Relaxed point defects in TlMoP3O12 (R-3)

Each is one defect in a periodic cell, named by the atoms that it adds and removes. Nearby atoms may have rearranged, and its site needn't be the most stable one. Unless it was free, the lattice is the bulk crystal's, which may come from another functional.

One interstitial Ag atom (AgMo4O48P12Tl4, net moment 1 μB), relaxed in r2SCAN with the lattice free:
69
Lattice="4.331 7.4874 0.0032 4.3175 -7.4796 -0.0181 17.3323 9.9718 -15.3007" pbc="T T T"
Mo 21.666 7.471 -14.828
O 22.308 11.051 -14.694
O 20.141 12.604 -14.68
O 22.571 13.704 -14.677
O 22.384 6.083 -13.774
O 20.113 7.534 -13.761
O 22.511 8.777 -13.761
P 18.653 7.051 -13.419
P 22.819 10.285 -13.424
P 19.22 12.545 -13.412
O 19.964 3.022 -13.345
O 17.727 8.223 -13.341
O 18.675 11.156 -13.324
O 17.63 3.143 -12.24
O 15.612 5.636 -12.229
O 18.786 6.147 -12.222
Tl 17.347 9.955 -12.025
Tl 17.344 4.973 -11.04
O 16.007 8.672 -10.8
O 19.101 9.447 -10.756
O 16.922 11.731 -10.762
O 16.111 3.816 -9.567
O 14.65 11.951 -9.555
P 15.473 2.441 -9.526
P 11.824 4.65 -9.544
O 16.948 6.62 -9.55
P 16.057 7.847 -9.549
O 12.166 6.142 -9.247
O 14.584 7.4 -9.238
O 12.293 8.86 -9.208
O 12.135 1.213 -8.318
O 14.581 2.395 -8.264
O 12.338 3.879 -8.279
Mo 13.02 7.475 -8.174
Ag 13 12.458 -7.655
Mo 12.984 2.484 -7.156
O 13.665 6.08 -7.051
O 11.427 7.567 -7.065
O 13.867 8.744 -7.015
O 13.711 1.096 -6.124
O 11.417 2.561 -6.09
O 13.839 3.819 -6.08
O 11.353 -1.987 -5.772
P 9.947 2.111 -5.781
O 9.05 3.334 -5.781
P 14.179 5.309 -5.784
O 9.894 6.14 -5.77
P 10.53 7.516 -5.805
O 9.079 -1.769 -4.567
O 6.9 0.508 -4.574
O 9.995 1.282 -4.534
Tl 8.661 4.985 -4.294
Tl 8.656 0.003 -3.303
O 7.221 3.811 -3.108
O 10.394 4.325 -3.105
O 8.377 6.815 -3.091
O 7.33 -1.198 -2.004
O 8.278 1.736 -1.988
O 6.043 6.937 -1.986
P 6.785 -2.587 -1.919
P 3.188 -0.327 -1.908
P 7.352 2.908 -1.912
O 3.497 1.181 -1.571
O 5.892 2.425 -1.57
O 3.62 3.875 -1.558
O 3.433 -3.745 -0.653
O 5.863 -2.648 -0.652
O 3.698 -1.092 -0.637
Mo 4.339 2.487 -0.503
